Relaxed surfaces of Tl2Ge2O7 (Fd-3m)

Miller indices refer to the conventional cell with roughly a = 9.9 Å. A slab's termination, or an adsorbate's site, needn't be the most stable one. Unless it was free, the lattice is the bulk crystal's, which may come from another functional.

A (211) slab (24 Ge, 84 O and 24 Tl atoms), relaxed in r2SCAN with the first 48 atoms held:
132
Lattice="7.012 0 0 0 17.1757 0 0 0 26.5451" pbc="T T F"
Tl 0 0 11.248
Tl 3.506 0 11.248
Ge 0 8.588 11.248
Ge 3.506 8.588 11.248
O 0.356 2.438 11.454
O 3.15 2.438 11.454
O 0.356 6.732 11.454
O 3.15 6.732 11.454
O 5.259 8.163 11.849
O 5.259 12.457 11.849
Ge 1.753 5.725 12.26
Tl 5.259 5.725 12.26
O 1.753 12.166 12.26
Tl 1.753 14.313 12.26
Ge 5.259 14.313 12.26
O 1.753 16.46 12.26
O 5.259 3.287 12.672
O 5.259 16.169 12.672
O 0.356 4.719 13.067
O 3.15 4.719 13.067
O 0.356 9.013 13.067
O 3.15 9.013 13.067
Ge 0 2.863 13.273
Ge 3.506 2.863 13.273
Tl 0 11.45 13.273
Tl 3.506 11.45 13.273
O 3.862 1.007 13.478
O 6.656 1.007 13.478
O 3.862 13.888 13.478
O 6.656 13.888 13.478
O 1.753 2.438 13.873
O 1.753 6.732 13.873
Tl 1.753 0 14.285
Ge 5.259 0 14.285
O 5.259 6.441 14.285
Ge 1.753 8.588 14.285
Tl 5.259 8.588 14.285
O 5.259 10.735 14.285
O 1.753 10.444 14.696
O 1.753 14.738 14.696
O 3.862 3.287 15.091
O 6.656 3.287 15.091
O 3.862 16.169 15.091
O 6.656 16.169 15.091
Tl 0 5.725 15.297
Tl 3.506 5.725 15.297
Ge 0 14.313 15.297
Ge 3.506 14.313 15.297
Tl 3.906 11.336 6.503
O 7.011 16.244 6.57
O 2.054 0.64 6.976
O 1.801 14.46 7
O 5.198 9.371 7.175
O 3.021 13.82 7.381
Ge 1.508 16.189 7.588
Tl 5.379 16.694 7.766
O 4.589 1.516 7.93
O 5.243 6.398 7.903
O 1.947 10.509 7.97
O 1.708 6.461 8.108
Ge 2.868 1.601 8.168
Ge 5.246 8.147 8.316
Tl 1.706 8.545 8.311
O 5.369 14.591 8.628
O 2.806 3.306 8.742
O 3.176 16.043 8.661
O 0.169 3.331 9.078
Tl 6.98 5.512 9.07
Ge 3.579 14.246 9.14
O 0.512 15.982 9.123
Tl 3.398 5.704 9.212
O 3.962 12.384 9.345
O 3.82 8.129 9.405
O 6.674 8.155 9.393
O 6.672 12.392 9.406
Ge 6.974 14.208 9.42
O 1.947 1.149 9.682
O 1.762 13.764 9.798
Tl 1.804 11.436 9.914
O 5.295 0.563 10.207
Tl 5.322 2.744 10.199
Ge 1.672 2.943 10.273
O 5.106 4.91 10.255
Ge 5.276 11.541 10.316
O 1.787 4.734 10.649
O 1.748 9.016 10.673
O 3.903 10.409 10.924
O 6.612 10.406 10.936
O 3.868 14.743 10.975
O 6.677 14.691 11.125
O 3.171 8.21 15.42
O 0.362 8.158 15.57
O 0.397 12.492 15.621
O 3.106 12.495 15.609
O 5.293 0.992 15.896
O 5.254 13.885 15.872
Ge 1.77 11.36 16.229
O 1.6 0.815 16.291
Ge 5.178 2.782 16.272
Tl 1.816 2.981 16.346
O 1.789 5.162 16.338
Tl 5.31 11.464 16.631
O 5.268 9.137 16.747
O 5.453 4.576 16.863
Ge 3.468 8.693 17.125
O 3.166 10.508 17.139
O 0.314 14.772 17.14
O 0.456 10.517 17.2
O 3.168 14.746 17.152
Tl 6.904 0.021 17.333
O 4.018 6.919 17.422
Ge 0.073 8.655 17.405
Tl 3.474 0.213 17.475
O 3.675 2.394 17.467
O 6.312 2.42 17.803
O 6.682 6.858 17.884
O 1.863 8.31 17.917
Tl 5.212 14.356 18.234
Ge 1.74 14.754 18.229
Ge 6.374 4.124 18.377
O 5.214 16.44 18.437
O 1.083 4.209 18.615
O 5.453 12.392 18.575
O 1.737 16.503 18.642
Tl 1.873 6.207 18.779
Ge 5.014 6.712 18.957
O 6.527 9.081 19.164
O 1.692 13.53 19.37
O 5.307 8.441 19.545
O 5.56 5.086 19.57
O 3.505 6.657 19.976
Tl 0.4 11.565 20.042

A (211) slab (24 Ge, 84 O and 24 Tl atoms), relaxed in r2SCAN with the first 62 atoms held:
132
Lattice="7.012 0 0 0 17.1757 0 0 0 28.5693" pbc="T T F"
Ge 0 2.863 11.454
Ge 3.506 2.863 11.454
Tl 0 11.45 11.454
Tl 3.506 11.45 11.454
O 0.356 1.007 11.66
O 3.15 1.007 11.66
O 0.356 13.888 11.66
O 3.15 13.888 11.66
O 5.259 2.438 12.055
O 5.259 6.732 12.055
Ge 1.753 0 12.466
Tl 5.259 0 12.466
O 1.753 6.441 12.466
Tl 1.753 8.588 12.466
Ge 5.259 8.588 12.466
O 1.753 10.735 12.466
O 5.259 10.444 12.878
O 5.259 14.738 12.878
O 0.356 3.287 13.273
O 3.15 3.287 13.273
O 0.356 16.169 13.273
O 3.15 16.169 13.273
Tl 0 5.725 13.478
Tl 3.506 5.725 13.478
Ge 0 14.313 13.478
Ge 3.506 14.313 13.478
O 3.862 8.163 13.684
O 6.656 8.163 13.684
O 3.862 12.457 13.684
O 6.656 12.457 13.684
O 1.753 1.007 14.079
O 1.753 13.888 14.079
O 5.259 0.716 14.49
Ge 1.753 2.863 14.49
Tl 5.259 2.863 14.49
O 5.259 5.01 14.49
Tl 1.753 11.45 14.49
Ge 5.259 11.45 14.49
O 1.753 4.719 14.902
O 1.753 9.013 14.902
O 3.862 10.444 15.297
O 6.656 10.444 15.297
O 3.862 14.738 15.297
O 6.656 14.738 15.297
Tl 0 0 15.502
Tl 3.506 0 15.502
Ge 0 8.588 15.502
Ge 3.506 8.588 15.502
O 0.356 2.438 15.708
O 3.15 2.438 15.708
O 0.356 6.732 15.708
O 3.15 6.732 15.708
O 5.259 8.163 16.103
O 5.259 12.457 16.103
Ge 1.753 5.725 16.515
Tl 5.259 5.725 16.515
O 1.753 12.166 16.515
Tl 1.753 14.313 16.515
Ge 5.259 14.313 16.515
O 1.753 16.46 16.515
O 5.259 3.287 16.926
O 5.259 16.169 16.926
O 3.896 3.131 7.209
Tl 6.745 5.277 7.174
O 6.755 3.059 7.252
Tl 3.862 5.324 7.434
O 3.084 9.157 8.093
O 5.261 0.774 8.161
O 1.801 5.039 8.175
O 1.768 0.567 8.28
Tl 1.79 2.707 8.292
Ge 5.29 2.607 8.466
O 5.761 8.909 8.737
O 5.311 4.512 8.986
Ge 4.055 8.516 9.321
O 0.295 14.718 9.254
O 3.218 14.713 9.258
Tl 0.034 17.037 9.338
Tl 3.487 17.033 9.345
O 4.046 6.71 9.478
O 6.74 6.519 9.646
O 3.828 2.413 9.67
O 6.69 2.378 9.692
Ge 0.029 8.257 9.715
O 1.745 8.117 10
O 1.749 12.32 10.18
Tl 1.789 5.587 10.342
Tl 5.263 14.201 10.34
O 5.262 12.034 10.373
Ge 1.753 14.256 10.399
Ge 5.288 5.603 10.48
O 5.265 16.386 10.486
O 1.75 3.345 10.872
O 1.754 16.145 10.878
O 3.997 9.054 11.066
O 3.828 4.755 11.255
O 6.705 9.029 11.291
O 6.626 4.694 11.356
O 0.355 4.654 17.296
O 3.141 4.65 17.294
O 3.052 9.017 17.27
O 0.422 9.091 17.319
Ge 0.053 2.93 17.383
Ge 3.451 2.932 17.384
Tl 6.863 11.345 17.491
Tl 3.439 11.272 17.576
O 3.821 13.938 17.75
O 6.694 13.947 17.789
O 3.933 1.237 17.933
O 6.584 1.225 17.912
O 1.76 6.626 18.081
O 1.75 2.424 18.186
Ge 5.257 0.05 18.447
Ge 1.677 8.301 18.42
O 5.194 6.416 18.515
Tl 5.056 8.443 18.612
O 5.154 10.629 18.639
Tl 1.765 0.228 18.697
O 1.761 15.103 18.977
O 1.476 11.486 19.157
Ge 3.612 14.638 19.422
O 3.824 16.499 19.396
O 6.694 16.522 19.413
Ge 6.885 14.688 19.466
O 2.828 8.798 19.726
O 0.241 8.36 19.761
O 5.244 14.486 20.031
Ge 1.672 12.514 20.619
O 3.179 13.338 20.551
O 0.404 13.669 20.809
Tl 1.21 9.649 20.97
O 1.655 11.358 21.961

A (111) slab (8 Ge, 28 O and 8 Tl atoms), relaxed in r2SCAN with the first 18 atoms held:
44
Lattice="7.012 0 0 -3.506 6.0725 0 0 0 24.4192" pbc="T T F"
Tl 0 0 10.487
Tl 3.506 0 10.487
Tl -1.753 3.036 10.487
Ge 1.753 3.036 10.487
O -1.753 5.06 11.203
O 0.356 2.23 11.494
O 3.15 2.23 11.494
O 1.753 4.649 11.494
O 3.862 0.206 12.925
O 6.656 0.206 12.925
O 5.259 2.625 12.925
Ge 0 2.024 13.35
Ge 3.506 2.024 13.35
Tl -1.753 5.06 13.35
Ge 1.753 5.06 13.35
O 1.753 1.424 13.775
O 0.356 3.843 13.775
O 3.15 3.843 13.775
O 0.393 2.251 7.071
O 3.113 2.251 7.071
O 1.753 4.606 7.071
Tl 5.259 1.012 7.207
Ge 1.753 1.087 7.626
O -1.753 3.498 7.588
Ge 0.065 4.011 7.626
Ge 3.441 4.011 7.626
O -3.106 5.842 7.588
O -0.4 5.842 7.588
O 1.753 1.386 9.421
O 0.324 3.861 9.421
O 3.182 3.861 9.421
O 5.259 1.012 9.589
O -0.367 1.812 15.164
O 3.873 1.812 15.164
O 1.753 5.484 15.164
O -1.753 5.06 15.482
Ge 5.259 1.012 16.23
Tl 1.753 1.022 16.339
Tl 0.009 4.043 16.339
Tl 3.497 4.043 16.339
O 3.79 0.164 17.142
O 6.728 0.164 17.142
O 5.259 2.708 17.142
O 1.753 3.036 17.065

A (311) slab (16 Ge, 56 O and 16 Tl atoms), relaxed in r2SCAN with the first 37 atoms held:
88
Lattice="7.012 0 0 -3.506 11.628 0 0 0 27.5507" pbc="T T F"
O 0.356 4.963 11.381
O 3.15 4.963 11.381
O -1.753 11.099 11.533
O 1.753 7.086 11.825
Ge 0 3.171 11.907
Ge 3.506 3.171 11.907
Tl -1.753 8.985 11.907
Ge 1.753 8.985 11.907
O 1.753 10.885 11.989
O -1.753 6.871 12.28
O -0.356 1.379 12.432
O 3.862 1.379 12.432
O 1.753 2.858 12.572
O 0.356 8.779 13.18
O 3.15 8.779 13.18
Tl 1.753 0.529 13.402
Ge 5.259 0.529 13.402
Tl 0 6.343 13.402
Tl 3.506 6.343 13.402
O -0.356 3.906 13.623
O 3.862 3.906 13.623
O -1.753 9.827 14.231
O 0.356 11.306 14.371
O 3.15 11.306 14.371
O 1.753 5.814 14.523
O 5.259 1.801 14.814
Tl 1.753 3.7 14.897
Ge 5.259 3.7 14.897
Ge 0 9.514 14.897
Ge 3.506 9.514 14.897
O 5.259 5.599 14.979
O 1.753 1.586 15.27
O -0.356 7.722 15.422
O 3.862 7.722 15.422
O 1.753 9.2 15.562
O -0.356 3.494 16.17
O 3.862 3.494 16.17
O 3.551 6.841 6.868
Tl 3.273 4.862 7.424
O 3.16 2.791 7.602
O 0.457 2.494 7.684
O -0.977 8.693 7.89
O 1.881 8.77 8.091
Ge 3.376 7.843 8.308
O 5.27 4.662 8.46
Tl 5.474 2.576 8.708
O -2.146 8.807 8.788
O 1.814 0.628 9.007
Ge 1.774 2.55 8.951
Ge 0.422 8.348 8.972
O 5.272 0.49 9.134
O 1.762 4.48 9.075
O 0.37 6.684 9.478
O 3.247 6.64 9.579
O 0.371 2.434 10.237
O 3.178 2.471 10.204
Tl 3.513 11.465 10.196
Tl 3.559 0.177 10.403
Tl 5.3 5.545 10.373
Ge 1.756 5.752 10.426
O 0.299 9.257 10.5
O 3.189 9.235 10.628
O 5.263 3.473 11.307
Tl -0.077 1.01 16.368
Tl 3.552 1.065 16.364
Ge -1.763 6.895 16.403
Tl 1.776 6.968 16.612
O -0.381 10.334 16.563
O 3.856 10.328 16.783
O 1.744 4.577 17.247
O 3.785 6.071 17.323
O -0.303 6.093 17.376
O 5.213 0.556 17.676
Ge -0.109 4.35 17.745
Ge 3.588 4.343 17.747
Ge -1.68 9.887 17.715
O 1.694 1.001 17.811
O -1.791 8.144 17.756
Tl 1.592 10.1 17.905
O 5.243 4.225 18.486
O 1.56 8.171 18.453
O 3.159 3.095 18.992
O 0.337 3.177 19.039
Ge 1.722 2.088 19.231
O -0.91 10.193 19.226
Tl -0.49 7.765 19.836
Tl 5.258 2.452 20.358
O 1.646 1.32 20.738

A (331) slab (20 Ge, 70 O and 20 Tl atoms), relaxed in r2SCAN with the first 44 atoms held:
110
Lattice="7.012 0 0 3.506 15.2822 0 0 0 25.7749" pbc="T T F"
O 5.259 5.542 10.95
Ge 3.506 4.826 11.119
Ge 7.012 4.826 11.119
Ge 5.259 12.467 11.119
Tl 8.765 12.467 11.119
O 1.753 4.11 11.287
O 3.862 11.342 11.75
O 6.656 11.342 11.75
O 5.259 1.697 11.856
O 1.753 1.206 11.972
O 3.15 6.353 12.194
O 7.368 6.353 12.194
Tl 0 0 12.256
Tl 3.506 0 12.256
Ge 1.753 7.641 12.256
Tl 5.259 7.641 12.256
O 3.15 8.929 12.319
O 7.368 8.929 12.319
O 8.765 14.076 12.541
O 5.259 13.585 12.656
O 3.862 3.94 12.762
O 6.656 3.94 12.762
O 8.765 11.172 13.225
Tl 1.753 2.815 13.394
Ge 5.259 2.815 13.394
Ge 3.506 10.456 13.394
Ge 7.012 10.456 13.394
O 5.259 9.74 13.562
O 3.862 1.69 14.025
O 6.656 1.69 14.025
O 1.753 7.327 14.131
O 5.259 6.837 14.247
Tl 3.506 5.63 14.531
Tl 7.012 5.63 14.531
O 3.862 11.983 14.469
O 6.656 11.983 14.469
Ge 5.259 13.271 14.531
Tl 8.765 13.271 14.531
O 3.862 14.56 14.594
O 6.656 14.56 14.594
O 1.753 4.424 14.816
O 5.259 3.933 14.931
O 3.15 9.57 15.037
O 7.368 9.57 15.037
O 4.19 11.004 6.986
O 5.262 5.192 7.333
O 1.755 5.839 7.294
O 6.216 0.859 7.503
O 7.069 11.053 7.47
Tl 9.135 11.878 7.473
O 6.472 13.527 7.543
Ge 5.386 12.095 7.728
O 3.821 13.366 7.7
O 1.774 2.962 7.779
Tl 7.147 4.345 7.769
Tl 3.376 4.369 7.758
O 5.621 1.94 7.973
O 7.261 7.959 8.198
O 3.257 8.012 8.301
Tl 5.246 6.976 8.72
Ge 1.751 6.938 8.839
O 1.683 0.081 8.869
O 8.671 13.92 8.904
Ge 6.891 14.517 8.964
Ge 3.453 14.597 8.956
Tl 7.02 9.778 9.42
O 3.124 5.735 9.543
O 7.384 5.737 9.534
O 5.305 11.514 9.474
O 8.897 10.947 9.599
O 3.875 0.809 9.769
Tl 1.782 2.091 9.82
Ge 5.29 2.015 10.044
O 3.934 3.304 9.953
O 6.66 3.283 10
Tl 3.426 9.527 10.021
O 6.597 0.704 10.083
O 5.34 8.588 10.29
O 8.736 7.973 10.402
O 3.806 13.576 10.5
O 6.644 13.641 10.532
O 1.746 1.459 15.524
Tl 5.21 8.67 15.577
Ge 3.512 0.718 15.711
Ge 6.939 0.754 15.662
Ge 8.784 8.556 15.667
O 5.225 0.073 15.793
O 3.268 7.299 16.349
O 7.245 7.314 16.349
O 5.326 12.899 16.336
Ge 5.232 3.48 16.67
Tl 7.142 11.13 16.72
O 8.777 12.514 16.699
O 3.892 2.268 16.815
O 6.581 2.303 16.775
Tl 1.731 3.195 16.99
Tl 3.574 11.367 17.033
O 3.847 4.699 17.22
O 6.652 4.71 17.226
O 8.79 9.554 17.226
O 5.314 10.086 17.199
O 3.799 15.215 17.276
O 6.577 15.096 17.388
Ge 5.12 14.122 17.617
Ge 3.525 6.34 17.814
Ge 6.982 6.349 17.804
O 1.752 6.132 18.439
O 5.247 6.843 18.354
Tl 8.824 14.449 18.58
O 4.475 12.969 18.747
